Relaxed surfaces of Cs4VSe4 (P-421c)

Miller indices refer to the conventional cell with roughly a = 9.4 Å, c = 8.4 Å. A slab's termination, or an adsorbate's site, needn't be the most stable one. Unless it was free, the lattice is the bulk crystal's, which may come from another functional.

A (110) slab (16 Cs, 16 Se and 4 V atoms, net moment 4 μB), relaxed in r2SCAN with the first 12 atoms held:
36
Lattice="8.3959 0 0 0 13.3216 0 0 0 29.0588" pbc="T T F"
Cs 3.837 8.124 12.451
Cs 8.035 11.859 12.451
Cs 8.035 8.124 14.208
Cs 3.837 11.859 14.208
Se 1.264 0.847 14.851
Se 5.462 5.814 14.851
Cs 4.559 2.452 15.197
Cs 0.361 4.209 15.197
Se 2.934 8.47 15.813
Se 7.132 11.512 15.813
V 0 0 16.66
V 4.198 6.661 16.66
Cs 5.896 9.039 8.422
Cs 1.698 10.943 8.422
Se 3.442 0.858 8.805
Se 7.64 5.802 8.805
Se 2.707 7.255 8.85
Se 6.905 12.727 8.85
Cs 0.225 2.434 10.046
Cs 4.423 4.227 10.046
V 0.833 6.798 10.069
V 5.031 13.184 10.069
Se 0.035 8.81 10.839
Se 4.233 11.172 10.839
Se 5.572 1.2 11.846
Se 1.374 5.461 11.846
Se 6.873 1.585 17.76
Se 2.675 5.075 17.76
Cs 0.346 9.187 18.011
Cs 4.544 10.795 18.011
Se 5.597 7.544 18.499
Se 1.399 12.439 18.499
Cs 3.413 1.861 18.79
Cs 7.611 4.8 18.79
Cs 7.704 0.308 20.783
Cs 3.506 6.353 20.783

A (112) slab (24 Cs, 24 Se and 6 V atoms, net moment 6 μB), relaxed in r2SCAN with the first 26 atoms held:
54
Lattice="13.3216 0 0 0 15.7466 0 0 0 28.0667" pbc="T T F"
Cs 8.124 2.209 11.741
Cs 5.198 10.083 11.741
Cs 11.859 0.723 12.678
Cs 1.463 8.597 12.678
Se 0.847 3.62 12.774
Se 4.851 6.758 12.771
Se 12.475 11.493 12.774
Se 8.47 14.631 12.771
Se 8.47 5.325 13.674
Se 4.851 13.198 13.674
Cs 2.452 0.272 13.817
Cs 10.869 8.145 13.817
V 6.661 6.715 14.291
V 6.661 14.588 14.291
Se 5.814 1.046 14.396
Se 7.508 8.92 14.396
Cs 11.859 4.448 15.293
Cs 1.463 12.321 15.293
Cs 2.452 5.67 15.377
Cs 10.869 13.543 15.377
Cs 8.124 2.962 16.23
Cs 5.198 10.835 16.23
Se 11.512 1.123 16.322
Se 5.814 5.858 16.325
Se 1.809 8.996 16.322
Se 7.508 13.731 16.325
Cs 13.066 0.854 8.446
Cs 0.255 8.727 8.446
Se 1.273 4.098 9
Se 12.049 11.971 9
Se 11.139 3.144 10.249
Se 2.183 11.017 10.249
Cs 9.169 6.009 10.319
Cs 4.152 13.882 10.319
V 13.131 4.379 10.763
V 0.191 12.252 10.763
Se 12.423 6.625 11.035
Se 0.898 14.498 11.035
Cs 3.926 3.755 11.328
Cs 9.395 11.628 11.328
Se 11.959 7.141 17.378
Se 1.362 15.014 17.378
Se 1.38 3.074 17.537
Se 11.942 10.948 17.537
Cs 4.284 1.019 17.606
Cs 9.038 8.892 17.606
V 0.031 1.161 17.849
V 13.29 9.034 17.849
Cs 3.508 7.124 18.807
Cs 9.814 14.998 18.807
Cs 12.841 4.832 19.933
Cs 0.481 12.705 19.933
Se 12.501 1.051 20.013
Se 0.82 8.924 20.013
